Relaxed surfaces of CsBrNa8 (R3m)

Miller indices refer to the conventional cell with roughly a = 4.0 Å, c = 85.1 Å. A slab's termination, or an adsorbate's site, needn't be the most stable one. Unless it was free, the lattice is the bulk crystal's, which may come from another functional.

A (0001) slab (1 Br, 1 Cs and 8 Na atoms), relaxed in r2SCAN+rVV10 with the first 6 atoms held:
10
Lattice="4.0404 0 0 -2.0202 3.4991 0 0 0 41.5062" pbc="T T F"
Na 2.02 1.166 12.532
Na 0 0 15.621
Na 0 2.333 18.604
Na 2.02 1.166 21.533
Na 0 0 24.479
Na 0 2.333 27.424
Cs 0 0 8.179
Br 0 2.333 10.742
Na 2.02 1.166 30.381
Na 0 0 33.299

A (10-17) slab (4 Br, 4 Cs and 32 Na atoms), relaxed in r2SCAN+rVV10 with the first 15 atoms held:
40
Lattice="4.0404 0 0 -2.0202 30.128 0 0 0 29.5383" pbc="T T F"
Na 0 16.116 12.536
Na 2.02 19.248 12.866
Na 0 22.419 13.185
Cs 2.02 26.465 13.258
Br 0 29.252 13.685
Na 0 1.148 14.326
Na 2.02 4.438 14.612
Na 0 7.626 14.926
Na 2.02 10.761 15.255
Na 0 13.912 15.58
Na 2.02 17.064 15.904
Na 0 20.196 16.234
Na 2.02 23.368 16.553
Cs 0 27.413 16.626
Br 0 0.073 17.053
Cs 0 26.066 8.54
Na 0 6.473 9.015
Na 2.02 9.697 9.195
Na 0 12.911 9.476
Na 2.02 16.072 9.564
Na 0 19.275 9.824
Br 2.02 28.387 10.126
Na 2.02 22.385 10.232
Na 2.02 0.162 10.981
Na 0 3.687 11.504
Na 2.02 6.983 11.947
Na 0 10.129 12.195
Na 2.02 13.159 12.474
Na 0 5.326 17.699
Na 2.02 2.061 17.755
Na 2.02 8.398 17.811
Na 0 11.34 18.443
Na 2.02 14.5 18.616
Na 0 17.699 18.953
Na 2.02 20.958 19.314
Na 0 24.345 19.601
Cs 2.02 28.848 20.579
Br 2.021 1.505 20.695
Na 0 3.565 20.815
Na 2.02 6.701 20.76

A (1 0 -1 10) slab (4 Br, 4 Cs and 32 Na atoms), relaxed in r2SCAN+rVV10 with the first 20 atoms held:
40
Lattice="4.0404 0 0 0 31.2583 0 0 0 26.6633" pbc="T T F"
Cs 2.02 1.431 11.436
Br 0 4.248 11.561
Na 0 22.322 11.834
Na 2.02 25.472 11.825
Na 0 28.659 11.8
Na 0 9.631 11.91
Na 2.02 12.834 11.879
Na 0 15.986 11.868
Na 2.02 19.154 11.851
Na 2.02 6.33 11.981
Cs 0 2.736 14.683
Br 2.02 5.554 14.807
Na 2.02 29.965 15.046
Na 0 14.139 15.125
Na 2.02 17.292 15.115
Na 0 20.46 15.098
Na 2.02 23.628 15.081
Na 0 26.777 15.071
Na 0 7.635 15.227
Na 2.02 10.937 15.156
Cs 0 0.432 6.878
Br 2.02 2.969 8.102
Na 0 4.957 8.761
Na 0 24.935 8.811
Na 0 11.922 8.915
Na 2.02 15.201 8.9
Na 0 18.456 8.894
Na 2.02 21.683 8.878
Na 2.02 28.133 8.875
Na 2.02 8.551 8.965
Na 0 31.222 17.965
Na 0 12.15 18.11
Na 2.02 15.19 18.123
Na 0 18.294 18.086
Na 2.02 21.417 18.058
Na 0 24.613 18.058
Na 2.02 27.858 18.055
Br 0 7.121 18.296
Na 2.02 9.128 18.256
Cs 2.02 4.377 18.51
